Relaxed point defects in Ga27As26N (P1)

Each is one defect in a periodic cell, named by the atoms that it adds and removes. Nearby atoms may have rearranged, and its site needn't be the most stable one. Unless it was free, the lattice is the bulk crystal's, which may come from another functional.

One As vacancy (As51Ga54N2, charge -1), loosely relaxed in r2SCAN:
107
Lattice="-13.7637 0.0011 0.0001 -5.7343 13.1321 0.0014 -1.1463 -5.314 -13.2642" pbc="T T T"
As -6.907 5.438 -12.947
As -13.834 5.453 -12.878
Ga -11.534 4.709 -12.79
Ga -18.394 4.617 -12.74
As -11.447 2.31 -12.378
Ga -16.203 1.458 -12.18
As -4.826 2.234 -12.166
Ga -8.986 2 -12.051
As -16.06 -0.945 -11.758
Ga -13.73 -1.745 -11.73
Ga -6.865 -1.704 -11.71
As -9.092 -0.628 -11.697
As -13.782 -4.187 -11.435
As -6.901 -4.151 -11.424
Ga -17.192 8.208 -11.31
Ga -10.318 8.209 -11.322
Ga -8.197 4.471 -11.068
As -10.321 5.768 -10.967
As -17.221 5.775 -10.912
Ga -14.958 4.896 -10.754
Ga -12.602 1.738 -10.306
As -14.949 2.46 -10.345
Ga -6.325 1.679 -9.917
As -12.597 -0.663 -9.849
As -5.735 -0.709 -9.79
As -10.281 -3.789 -9.458
Ga -10.132 -1.285 -9.52
Ga -3.305 -1.322 -9.515
Ga -6.944 8.27 -9.394
As -9.162 9.309 -9.449
Ga -13.761 8.402 -9.329
As -6.985 5.769 -9.123
As -13.721 5.971 -8.96
Ga -11.394 5.144 -8.872
Ga -4.621 5.157 -8.844
As -11.197 2.696 -8.544
Ga -8.76 1.562 -8.439
As -4.602 2.725 -8.431
Ga -16.096 1.643 -8.291
N -9.122 -0.449 -7.958
N -2.307 -0.395 -7.987
Ga -14.121 -1.081 -7.925
Ga -7.198 -1.147 -7.846
As -19.594 9.552 -7.595
As -12.671 9.557 -7.488
Ga -17.25 8.794 -7.421
Ga -10.351 8.754 -7.4
As -10.341 6.335 -7.016
As -17.265 6.359 -7.018
Ga -8.055 5.446 -6.938
Ga -14.973 5.474 -6.923
As -14.901 3.029 -6.571
Ga -12.529 2.302 -6.48
As -8.033 3.033 -6.494
Ga -10.165 -0.813 -6.26
Ga -3.321 -0.813 -6.25
Ga -5.714 2.352 -6.301
As -12.603 -0.118 -6.18
As -5.734 -0.094 -6.115
As -16.051 9.913 -5.615
As -9.166 9.914 -5.619
Ga -6.903 9.018 -5.48
Ga -13.806 8.992 -5.422
As -6.917 6.607 -5.072
As -13.816 6.577 -5.048
Ga -11.491 5.831 -4.925
Ga -4.598 5.867 -4.88
As -11.465 3.416 -4.556
As -4.53 3.455 -4.488
Ga -15.987 2.641 -4.403
Ga -9.162 2.625 -4.374
As -9.173 0.198 -4.187
As -2.278 0.214 -4.219
Ga -6.85 -0.583 -3.99
Ga -13.711 -0.548 -4.034
As -5.739 10.173 -3.664
As -12.651 10.134 -3.585
Ga -17.194 9.435 -3.485
Ga -10.329 9.405 -3.5
As -17.201 7.013 -3.055
As -10.358 6.982 -3.092
Ga -14.924 6.156 -2.912
Ga -8.059 6.165 -2.937
As -14.9 3.751 -2.504
As -8.021 3.764 -2.513
Ga -12.594 2.956 -2.438
Ga -5.711 2.965 -2.409
Ga -3.436 -0.272 -2.077
As -12.619 0.532 -2.125
As -5.741 0.532 -2.115
Ga -10.305 -0.233 -2.021
Ga -6.859 9.687 -1.567
As -16.08 10.485 -1.578
As -9.185 10.471 -1.634
Ga -13.796 9.66 -1.475
As -6.897 7.301 -1.102
As -13.832 7.262 -1.025
Ga -11.481 6.506 -0.949
Ga -4.596 6.531 -0.931
As -11.455 4.088 -0.576
As -4.582 4.095 -0.565
Ga -2.296 3.264 -0.389
Ga -9.108 3.424 -0.326
As -2.307 0.839 -0.185
As -9.162 0.941 -0.142
Ga -13.777 0.034 -0.024
Ga -6.897 0.049 -0.004

One As vacancy (As51Ga54N2, charge +2, atomic moments summing to 0.4 μB), loosely relaxed in r2SCAN:
107
Lattice="-13.7637 0.0011 0.0001 -5.7343 13.1321 0.0014 -1.1463 -5.314 -13.2642" pbc="T T T"
As -6.847 5.434 -12.962
As -13.783 5.421 -12.871
Ga -18.304 4.676 -12.772
Ga -11.475 4.678 -12.804
Ga -9.221 1.379 -12.388
As -11.464 2.274 -12.371
As -4.595 2.263 -12.414
Ga -16.047 1.425 -12.257
As -16.059 -0.951 -11.764
Ga -13.734 -1.753 -11.734
Ga -6.845 -1.756 -11.738
As -9.162 -0.932 -11.705
As -13.77 -4.178 -11.427
As -6.898 -4.178 -11.421
Ga -17.19 8.214 -11.307
Ga -10.312 8.23 -11.32
Ga -8.003 5.226 -10.883
As -17.173 5.783 -10.921
As -10.338 5.772 -10.932
Ga -14.916 4.892 -10.758
As -14.95 2.46 -10.356
Ga -12.649 1.691 -10.315
Ga -5.681 1.707 -10.321
As -12.638 -0.676 -9.825
As -5.792 -0.657 -9.822
Ga -10.231 -1.325 -9.472
Ga -3.317 -1.297 -9.518
As -16.033 9.326 -9.439
As -9.166 9.339 -9.445
Ga -13.768 8.423 -9.321
Ga -6.896 8.443 -9.336
As -13.729 5.996 -8.953
As -6.834 5.988 -8.935
Ga -18.276 5.195 -8.842
Ga -11.415 5.202 -8.815
As -11.422 2.747 -8.487
As -4.557 2.765 -8.454
Ga -16.074 1.651 -8.289
N -2.33 -0.376 -7.984
Ga -14.146 -1.049 -7.881
N -9.231 -0.423 -7.92
Ga -9.361 1.554 -7.948
Ga -7.261 -1.058 -7.845
As -19.57 9.626 -7.519
As -12.696 9.625 -7.509
Ga -17.254 8.788 -7.408
Ga -10.371 8.812 -7.4
As -17.222 6.369 -7.004
As -10.352 6.383 -6.996
Ga -14.943 5.49 -6.902
Ga -8.093 5.5 -6.902
As -14.957 3.047 -6.547
As -8.037 3.048 -6.532
Ga -12.638 2.313 -6.372
Ga -5.719 2.308 -6.36
Ga -10.254 -0.87 -6.164
Ga -3.326 -0.806 -6.245
As -12.649 -0.104 -6.13
As -5.75 -0.1 -6.127
As -16.061 9.877 -5.596
As -9.17 9.928 -5.613
Ga -6.922 9.017 -5.45
Ga -13.794 9.011 -5.43
As -13.79 6.599 -5.051
As -6.906 6.6 -5.059
Ga -11.487 5.841 -4.909
Ga -4.596 5.84 -4.915
As -11.467 3.433 -4.543
As -4.574 3.434 -4.528
Ga -16.032 2.634 -4.391
Ga -9.175 2.619 -4.376
As -9.175 0.198 -4.185
As -2.294 0.21 -4.208
Ga -13.745 -0.576 -3.993
Ga -6.852 -0.584 -3.99
As -12.638 10.141 -3.594
As -5.751 10.142 -3.617
Ga -17.206 9.4 -3.475
Ga -10.325 9.406 -3.502
As -17.198 6.978 -3.098
As -10.325 6.985 -3.097
Ga -8.054 6.138 -2.956
Ga -14.914 6.142 -2.94
As -14.91 3.744 -2.517
As -8.024 3.745 -2.517
Ga -12.609 2.949 -2.443
Ga -5.724 2.936 -2.437
Ga -3.437 -0.267 -2.072
As -12.614 0.529 -2.133
As -5.742 0.518 -2.116
Ga -10.313 -0.263 -2.04
As -16.045 10.472 -1.617
As -9.181 10.47 -1.631
Ga -13.756 9.657 -1.484
Ga -6.897 9.667 -1.529
As -13.77 7.254 -1.092
As -6.857 7.262 -1.121
Ga -11.458 6.471 -0.992
Ga -4.565 6.455 -1.002
As -11.468 4.065 -0.582
As -4.585 4.054 -0.583
Ga -9.171 3.277 -0.394
Ga -2.285 3.251 -0.398
As -9.167 0.846 -0.156
As -2.294 0.824 -0.179
Ga -6.88 0.018 -0.007
Ga -13.754 0.06 -0.03

One As vacancy (As51Ga54N2, charge -2, atomic moments summing to 0.6 μB), loosely relaxed in r2SCAN:
107
Lattice="-13.7637 0.0011 0.0001 -5.7343 13.1321 0.0014 -1.1463 -5.314 -13.2642" pbc="T T T"
As -13.781 5.411 -12.873
As -6.907 5.416 -12.941
Ga -18.368 4.655 -12.801
Ga -11.471 4.621 -12.733
As -4.597 2.242 -12.437
Ga -16.059 1.437 -12.272
As -11.187 2.247 -12.238
As -16.062 -0.952 -11.774
Ga -13.727 -1.743 -11.724
Ga -6.898 -1.744 -11.732
As -9.087 -0.644 -11.686
As -13.78 -4.185 -11.442
As -6.901 -4.177 -11.428
Ga -17.196 8.201 -11.327
Ga -10.32 8.201 -11.312
Ga -8.632 1.995 -10.953
Ga -8.122 4.59 -10.95
As -17.214 5.77 -10.949
As -10.306 5.777 -10.924
Ga -14.953 4.89 -10.774
Ga -5.951 1.72 -10.43
As -14.957 2.458 -10.368
Ga -12.617 1.765 -10.317
As -5.77 -0.67 -9.838
As -12.621 -0.647 -9.839
Ga -10.166 -1.329 -9.55
Ga -3.337 -1.301 -9.523
As -16.044 9.321 -9.461
As -9.161 9.33 -9.453
Ga -6.922 8.331 -9.378
Ga -13.782 8.419 -9.333
As -6.945 5.862 -9.083
As -13.747 5.996 -8.971
Ga -4.605 5.166 -8.875
Ga -11.432 5.173 -8.841
Ga -9.202 1.531 -8.505
As -4.645 2.722 -8.543
As -11.445 2.753 -8.42
Ga -16.137 1.66 -8.324
N -2.334 -0.375 -7.996
Ga -7.269 -1.064 -7.878
Ga -14.14 -1.047 -7.918
N -9.226 -0.467 -7.946
As -19.596 9.594 -7.576
As -12.686 9.615 -7.52
Ga -17.266 8.787 -7.427
Ga -10.363 8.785 -7.405
As -17.256 6.351 -7.047
As -10.347 6.364 -7.005
Ga -14.968 5.483 -6.925
Ga -8.066 5.454 -6.946
As -8.12 3 -6.652
As -15.011 3.04 -6.552
Ga -12.679 2.329 -6.383
Ga -5.791 2.335 -6.414
Ga -3.335 -0.803 -6.257
Ga -10.225 -0.83 -6.244
As -12.652 -0.104 -6.141
As -5.758 -0.093 -6.141
As -16.069 9.904 -5.619
As -9.171 9.926 -5.617
Ga -6.907 9.014 -5.475
Ga -13.807 9.01 -5.448
As -13.799 6.592 -5.061
As -6.912 6.599 -5.075
Ga -11.476 5.841 -4.902
Ga -4.596 5.848 -4.928
As -4.609 3.429 -4.554
Ga -9.165 2.646 -4.454
As -11.489 3.426 -4.537
Ga -2.302 2.638 -4.391
As -9.176 0.216 -4.216
As -2.298 0.205 -4.205
Ga -13.737 -0.583 -3.999
Ga -6.856 -0.577 -4.001
As -12.64 10.14 -3.608
As -5.759 10.132 -3.62
Ga -17.203 9.407 -3.498
Ga -10.317 9.401 -3.483
As -17.183 6.983 -3.107
As -10.294 6.979 -3.084
Ga -14.884 6.159 -2.914
Ga -7.968 6.203 -2.883
As -14.914 3.748 -2.518
As -8.041 3.767 -2.549
Ga -12.595 2.967 -2.412
Ga -5.746 2.95 -2.437
Ga -3.439 -0.297 -2.057
As -12.614 0.532 -2.123
As -5.742 0.517 -2.12
Ga -10.289 -0.227 -2.048
As -9.176 10.448 -1.601
As -16.046 10.49 -1.625
Ga -6.875 9.56 -1.517
Ga -13.759 9.657 -1.485
As -13.686 7.255 -1.066
Ga -4.658 6.515 -1.033
Ga -11.308 6.531 -0.873
As -6.967 7.217 -0.895
As -11.434 4.092 -0.558
As -4.602 4.077 -0.59
Ga -2.313 3.26 -0.404
Ga -9.086 3.402 -0.327
As -2.303 0.831 -0.178
As -9.149 0.91 -0.154
Ga -13.77 0.011 -0.025
Ga -6.884 0.01 -0.006

One As vacancy (As51Ga54N2, charge -4, atomic moments summing to 0.6 μB), loosely relaxed in r2SCAN:
107
Lattice="-13.7637 0.0011 0.0001 -5.7343 13.1321 0.0014 -1.1463 -5.314 -13.2642" pbc="T T T"
As -13.789 5.407 -12.889
As -6.929 5.402 -12.904
Ga -18.388 4.619 -12.793
Ga -11.492 4.566 -12.738
As -4.567 2.209 -12.418
Ga -16.042 1.444 -12.301
As -11.183 2.199 -12.323
As -16.059 -0.949 -11.774
Ga -13.722 -1.733 -11.737
Ga -6.946 -1.706 -11.715
As -9.116 -0.575 -11.722
As -13.778 -4.177 -11.44
As -6.917 -4.151 -11.444
Ga -17.198 8.178 -11.335
Ga -10.348 8.193 -11.309
As -10.324 5.785 -10.956
Ga -8.153 4.584 -10.869
As -17.228 5.747 -10.941
Ga -8.367 2.101 -10.791
Ga -14.961 4.869 -10.79
Ga -5.979 1.722 -10.421
Ga -12.587 1.78 -10.38
As -14.942 2.438 -10.372
As -5.719 -0.674 -9.846
As -12.612 -0.63 -9.848
Ga -10.139 -1.307 -9.59
Ga -3.34 -1.322 -9.517
As -16.061 9.326 -9.467
As -9.146 9.309 -9.455
Ga -13.799 8.416 -9.351
Ga -6.9 8.339 -9.35
As -6.937 5.898 -9.076
As -13.757 5.991 -8.987
Ga -4.619 5.133 -8.862
Ga -11.437 5.157 -8.876
Ga -9.147 1.575 -8.5
As -4.622 2.688 -8.538
As -11.433 2.741 -8.44
Ga -16.128 1.669 -8.311
N -9.211 -0.462 -7.962
N -2.326 -0.378 -7.993
Ga -7.252 -1.053 -7.918
Ga -14.129 -1.032 -7.924
As -19.591 9.622 -7.556
As -12.691 9.613 -7.535
Ga -17.27 8.781 -7.428
Ga -10.366 8.769 -7.417
As -17.255 6.341 -7.05
Ga -8.05 5.459 -6.951
As -10.347 6.343 -7.029
Ga -14.963 5.485 -6.932
As -8.129 3.023 -6.598
As -14.993 3.045 -6.535
Ga -12.661 2.354 -6.398
Ga -5.798 2.352 -6.423
Ga -10.21 -0.822 -6.268
Ga -3.34 -0.801 -6.262
As -12.641 -0.082 -6.151
As -5.765 -0.082 -6.15
As -16.072 9.907 -5.621
As -9.173 9.921 -5.625
Ga -13.806 9.014 -5.456
Ga -6.904 9.014 -5.463
As -13.788 6.593 -5.07
As -6.924 6.598 -5.076
Ga -4.61 5.848 -4.934
Ga -11.457 5.853 -4.904
As -11.473 3.437 -4.537
As -4.624 3.43 -4.543
Ga -2.314 2.642 -4.392
Ga -9.142 2.669 -4.41
As -9.182 0.221 -4.219
As -2.302 0.205 -4.205
Ga -13.732 -0.576 -4.009
Ga -6.859 -0.573 -4.005
As -12.64 10.139 -3.608
As -5.768 10.143 -3.607
Ga -17.219 9.386 -3.506
Ga -10.313 9.388 -3.484
As -17.215 6.966 -3.102
As -10.291 6.97 -3.069
Ga -14.922 6.148 -2.949
Ga -7.949 6.216 -2.866
As -14.915 3.74 -2.519
As -8.06 3.78 -2.497
Ga -12.584 2.975 -2.411
Ga -5.765 2.969 -2.42
Ga -10.305 -0.264 -2.063
As -12.619 0.537 -2.127
As -5.747 0.525 -2.117
Ga -3.444 -0.305 -2.05
As -9.175 10.435 -1.6
As -16.075 10.459 -1.634
Ga -6.873 9.541 -1.491
Ga -13.779 9.645 -1.491
As -13.72 7.236 -1.125
Ga -4.675 6.527 -1.006
Ga -11.365 6.556 -0.869
As -6.989 7.208 -0.87
As -11.425 4.097 -0.569
As -4.609 4.085 -0.572
Ga -2.321 3.261 -0.399
Ga -9.074 3.376 -0.259
As -2.301 0.825 -0.171
As -9.183 0.883 -0.18
Ga -6.909 0.009 -0.006
Ga -5.732 13.116 -0.016

One Ga vacancy (As52Ga53N2, charge -3), relaxed in r2SCAN:
107
Lattice="-13.7637 0.0011 0.0001 -5.7343 13.1321 0.0014 -1.1463 -5.314 -13.2642" pbc="T T T"
Ga -8.159 -5.25 -13.255
Ga -18.281 4.674 -12.892
As -13.802 5.432 -12.891
As -6.865 5.433 -12.883
Ga -11.497 4.668 -12.778
As -11.462 2.246 -12.399
As -4.579 2.259 -12.397
Ga -16.053 1.422 -12.277
Ga -9.161 1.424 -12.271
As -16.048 -0.963 -11.768
As -9.182 -0.953 -11.771
Ga -13.716 -1.776 -11.748
Ga -6.859 -1.753 -11.733
As -13.755 -4.202 -11.446
As -6.898 -4.181 -11.429
Ga -17.123 8.241 -11.392
Ga -10.319 8.211 -11.312
As -17.207 5.79 -10.951
As -10.313 5.772 -10.926
Ga -14.946 4.91 -10.783
Ga -8.032 4.905 -10.796
As -14.945 2.462 -10.366
As -8.056 2.471 -10.369
Ga -12.626 1.719 -10.309
Ga -5.738 1.727 -10.317
As -12.627 -0.668 -9.835
As -5.742 -0.662 -9.836
Ga -10.188 -1.3 -9.517
Ga -3.313 -1.3 -9.517
As -16.052 9.343 -9.433
As -9.154 9.335 -9.433
Ga -13.781 8.45 -9.326
Ga -6.873 8.443 -9.345
As -13.751 6.011 -8.959
As -6.859 6.012 -8.965
Ga -18.3 5.2 -8.863
Ga -11.438 5.189 -8.836
As -4.543 2.756 -8.452
As -11.427 2.749 -8.445
Ga -16.071 1.676 -8.282
Ga -9.177 1.682 -8.285
N -9.185 -0.352 -8.013
N -2.315 -0.366 -7.984
Ga -14.117 -1.024 -7.861
Ga -7.243 -1.024 -7.879
As -19.567 9.636 -7.512
As -12.695 9.637 -7.502
Ga -17.229 8.818 -7.37
Ga -10.369 8.805 -7.386
As -17.232 6.373 -7.012
As -10.349 6.367 -6.999
Ga -14.947 5.494 -6.894
Ga -8.059 5.49 -6.905
As -14.952 3.048 -6.517
As -8.084 3.057 -6.513
Ga -5.767 2.324 -6.377
Ga -12.629 2.308 -6.348
Ga -3.331 -0.781 -6.241
Ga -10.133 -0.737 -6.214
As -12.63 -0.11 -6.102
As -5.755 -0.095 -6.12
As -9.165 9.939 -5.599
As -16.069 9.963 -5.579
Ga -13.82 9.048 -5.413
Ga -6.896 9.047 -5.412
As -13.792 6.613 -5.042
As -6.909 6.614 -5.048
Ga -11.487 5.813 -4.899
Ga -4.594 5.848 -4.905
As -11.472 3.411 -4.5
As -4.603 3.432 -4.526
Ga -9.179 2.504 -4.381
Ga -2.298 2.624 -4.374
As -2.285 0.199 -4.194
As -9.318 0.114 -4.079
Ga -6.982 -0.54 -4.013
Ga -13.688 -0.502 -3.884
As -12.659 10.163 -3.569
As -5.728 10.174 -3.588
Ga -10.35 9.415 -3.487
Ga -17.14 9.48 -3.373
As -17.211 7.011 -3.093
As -10.329 6.979 -3.087
Ga -14.937 6.14 -2.929
Ga -8.049 6.105 -2.942
As -14.906 3.737 -2.521
As -8.072 3.706 -2.516
Ga -12.631 2.805 -2.4
Ga -5.766 2.915 -2.429
Ga -3.473 -0.259 -2.062
As -12.349 0.423 -2.092
As -5.793 0.493 -2.108
As -9.18 10.465 -1.615
As -16.054 10.773 -1.644
Ga -13.902 9.691 -1.481
Ga -6.865 9.673 -1.486
As -6.891 7.25 -1.115
As -13.768 7.261 -1.105
Ga -11.477 6.441 -0.979
Ga -4.578 6.469 -0.987
As -11.451 4.027 -0.598
As -4.592 4.049 -0.588
Ga -9.165 3.124 -0.359
Ga -2.292 3.237 -0.408
As -9.312 0.718 -0.337
As -2.29 0.81 -0.169
Ga -13.712 0.046 -0.124

One Ga vacancy (As52Ga53N2, charge -2, atomic moments summing to 0.6 μB), relaxed in r2SCAN:
107
Lattice="-13.7637 0.0011 0.0001 -5.7343 13.1321 0.0014 -1.1463 -5.314 -13.2642" pbc="T T T"
Ga -8.124 -5.27 -13.262
As -13.773 5.428 -12.868
As -6.882 5.448 -12.88
Ga -18.307 4.717 -12.823
Ga -11.472 4.659 -12.774
As -11.462 2.24 -12.396
As -4.572 2.279 -12.406
Ga -16.048 1.432 -12.272
Ga -9.172 1.401 -12.281
As -16.051 -0.954 -11.769
As -9.197 -0.985 -11.786
Ga -13.72 -1.772 -11.742
Ga -6.862 -1.75 -11.743
As -13.769 -4.199 -11.442
As -6.9 -4.175 -11.429
Ga -17.15 8.231 -11.355
Ga -10.319 8.208 -11.317
As -17.202 5.794 -10.907
As -10.31 5.772 -10.921
Ga -14.941 4.905 -10.768
Ga -8.039 4.896 -10.792
As -14.945 2.462 -10.358
As -8.065 2.457 -10.381
Ga -12.627 1.718 -10.305
Ga -5.741 1.736 -10.323
As -12.63 -0.669 -9.832
As -5.742 -0.656 -9.85
Ga -10.194 -1.301 -9.521
Ga -3.314 -1.301 -9.517
As -16.052 9.342 -9.429
As -9.16 9.335 -9.437
Ga -13.782 8.447 -9.328
Ga -6.885 8.433 -9.343
As -13.747 6.012 -8.954
As -6.871 6 -8.957
Ga -18.32 5.188 -8.838
Ga -11.434 5.188 -8.833
As -4.548 2.748 -8.446
As -11.425 2.75 -8.447
Ga -16.075 1.671 -8.278
Ga -9.179 1.681 -8.29
N -9.186 -0.352 -8.022
N -2.318 -0.369 -7.985
Ga -14.121 -1.026 -7.861
Ga -7.242 -1.017 -7.888
As -19.574 9.632 -7.516
As -12.694 9.643 -7.51
Ga -17.246 8.809 -7.379
Ga -10.371 8.803 -7.39
As -17.236 6.373 -7.004
As -10.349 6.367 -6.995
Ga -14.951 5.491 -6.896
Ga -8.066 5.482 -6.895
As -14.953 3.047 -6.519
As -8.092 3.043 -6.502
Ga -12.63 2.309 -6.354
Ga -5.768 2.332 -6.37
Ga -3.328 -0.782 -6.241
Ga -10.139 -0.732 -6.23
As -12.63 -0.109 -6.105
As -5.748 -0.087 -6.127
As -9.163 9.938 -5.606
As -16.057 9.969 -5.61
Ga -13.811 9.041 -5.423
Ga -6.9 9.044 -5.419
As -13.791 6.611 -5.047
As -6.912 6.614 -5.042
Ga -11.486 5.812 -4.9
Ga -4.594 5.871 -4.895
As -11.476 3.407 -4.501
As -4.602 3.45 -4.52
Ga -9.195 2.496 -4.371
Ga -2.301 2.632 -4.377
As -2.285 0.208 -4.196
As -9.309 0.083 -4.086
Ga -6.964 -0.538 -4.025
Ga -13.688 -0.482 -3.888
As -12.636 10.167 -3.589
As -5.746 10.193 -3.588
Ga -10.332 9.409 -3.493
Ga -17.167 9.521 -3.447
As -17.198 7.048 -3.078
As -10.329 6.976 -3.088
Ga -14.932 6.149 -2.935
Ga -8.052 6.106 -2.939
As -14.914 3.745 -2.522
As -8.071 3.696 -2.523
Ga -12.641 2.812 -2.407
Ga -5.762 2.918 -2.428
Ga -3.465 -0.26 -2.066
As -12.344 0.428 -2.085
As -5.786 0.494 -2.117
As -9.174 10.464 -1.618
As -16.015 10.693 -1.616
Ga -13.804 9.698 -1.48
Ga -6.865 9.67 -1.483
As -6.894 7.247 -1.113
As -13.769 7.267 -1.106
Ga -11.47 6.446 -0.981
Ga -4.58 6.482 -0.985
As -11.466 4.026 -0.601
As -4.59 4.06 -0.593
Ga -9.192 3.115 -0.398
Ga -2.292 3.244 -0.406
As -9.296 0.668 -0.291
As -2.296 0.819 -0.173
Ga -13.72 0.06 -0.127

One interstitial N atom (As52Ga54N3, charge +1), loosely relaxed in r2SCAN:
109
Lattice="-13.7637 0.0011 0.0001 -5.7343 13.1321 0.0014 -1.1463 -5.314 -13.2642" pbc="T T T"
Ga -14.912 -5.282 -13.252
As -13.778 5.42 -12.86
As -6.892 5.423 -12.852
Ga -18.342 4.654 -12.776
Ga -11.46 4.684 -12.756
As -4.515 2.244 -12.403
Ga -9.16 1.401 -12.331
As -11.429 2.272 -12.348
Ga -15.962 1.45 -12.223
Ga -6.85 -1.759 -11.75
As -9.178 -0.973 -11.776
Ga -13.715 -1.724 -11.703
As -16.034 -0.931 -11.744
As -13.757 -4.163 -11.41
As -6.891 -4.177 -11.423
Ga -17.201 8.153 -11.332
Ga -10.302 8.24 -11.306
As -17.191 5.736 -10.92
As -10.315 5.813 -10.908
Ga -14.915 4.88 -10.751
Ga -8.061 4.938 -10.742
As -7.986 2.451 -10.468
Ga -5.672 1.692 -10.348
As -14.836 2.462 -10.281
Ga -12.458 1.741 -10.188
As -5.724 -0.686 -9.852
As -12.587 -0.659 -9.788
Ga -10.217 -1.475 -9.575
Ga -3.299 -1.29 -9.508
As -16.058 9.237 -9.455
As -3.42 -3.773 -9.433
Ga -13.774 8.412 -9.336
Ga -6.891 8.46 -9.323
As -13.763 6.011 -8.941
As -6.863 6.035 -8.947
Ga -18.323 5.2 -8.831
Ga -11.426 5.36 -8.802
Ga -8.956 1.226 -8.636
As -4.571 2.761 -8.472
Ga -16.085 1.69 -8.26
As -11.387 2.986 -8.199
N -9.145 -0.615 -8.06
N -2.327 -0.345 -7.971
Ga -7.18 -1.19 -7.906
Ga -14.138 -1.003 -7.857
As -12.685 9.567 -7.505
As -19.578 9.668 -7.508
Ga -17.265 8.814 -7.382
Ga -10.351 8.875 -7.375
N -9.777 2.321 -7.342
As -17.255 6.387 -6.998
Ga -14.972 5.527 -6.88
Ga -8.105 5.668 -6.901
As -10.375 6.492 -6.949
Ga -5.938 2.325 -6.487
As -15.031 3.092 -6.496
As -8.333 3.264 -6.463
Ga -10.198 -0.758 -6.281
Ga -12.731 2.386 -6.257
Ga -3.346 -0.745 -6.241
As -5.803 -0.084 -6.161
As -12.631 -0.041 -6.13
As -16.06 9.963 -5.614
As -9.183 9.995 -5.581
Ga -13.816 9.045 -5.416
Ga -6.925 9.095 -5.422
As -13.81 6.633 -5.03
As -6.919 6.677 -5.037
Ga -11.5 5.889 -4.86
Ga -4.631 5.851 -4.915
As -4.742 3.433 -4.585
As -11.528 3.485 -4.453
Ga -2.405 2.664 -4.387
Ga -9.24 2.681 -4.279
As -9.187 0.249 -4.226
As -2.322 0.245 -4.196
Ga -13.752 -0.525 -3.991
Ga -6.875 -0.542 -3.997
As -12.646 10.18 -3.59
As -5.754 10.195 -3.581
Ga -17.211 9.426 -3.498
Ga -10.331 9.444 -3.47
As -17.211 6.994 -3.112
As -10.317 7.022 -3.059
Ga -14.935 6.163 -2.922
Ga -8.043 6.172 -2.938
As -14.991 3.766 -2.516
As -8.061 3.779 -2.464
Ga -12.684 2.975 -2.382
Ga -5.773 2.953 -2.427
Ga -10.332 -0.26 -2.08
As -12.638 0.548 -2.103
As -5.752 0.532 -2.114
Ga -3.442 -0.249 -2.045
As -16.059 10.477 -1.621
As -9.173 10.491 -1.597
Ga -13.761 9.671 -1.478
Ga -6.878 9.68 -1.473
As -13.753 7.264 -1.089
As -6.849 7.263 -1.117
Ga -4.543 6.478 -0.992
Ga -11.452 6.502 -0.949
As -11.489 4.09 -0.558
As -4.594 4.069 -0.593
Ga -9.208 3.242 -0.377
Ga -2.296 3.285 -0.371
As -9.184 0.815 -0.18
As -2.293 0.857 -0.163
Ga -6.885 0.017 -0.003
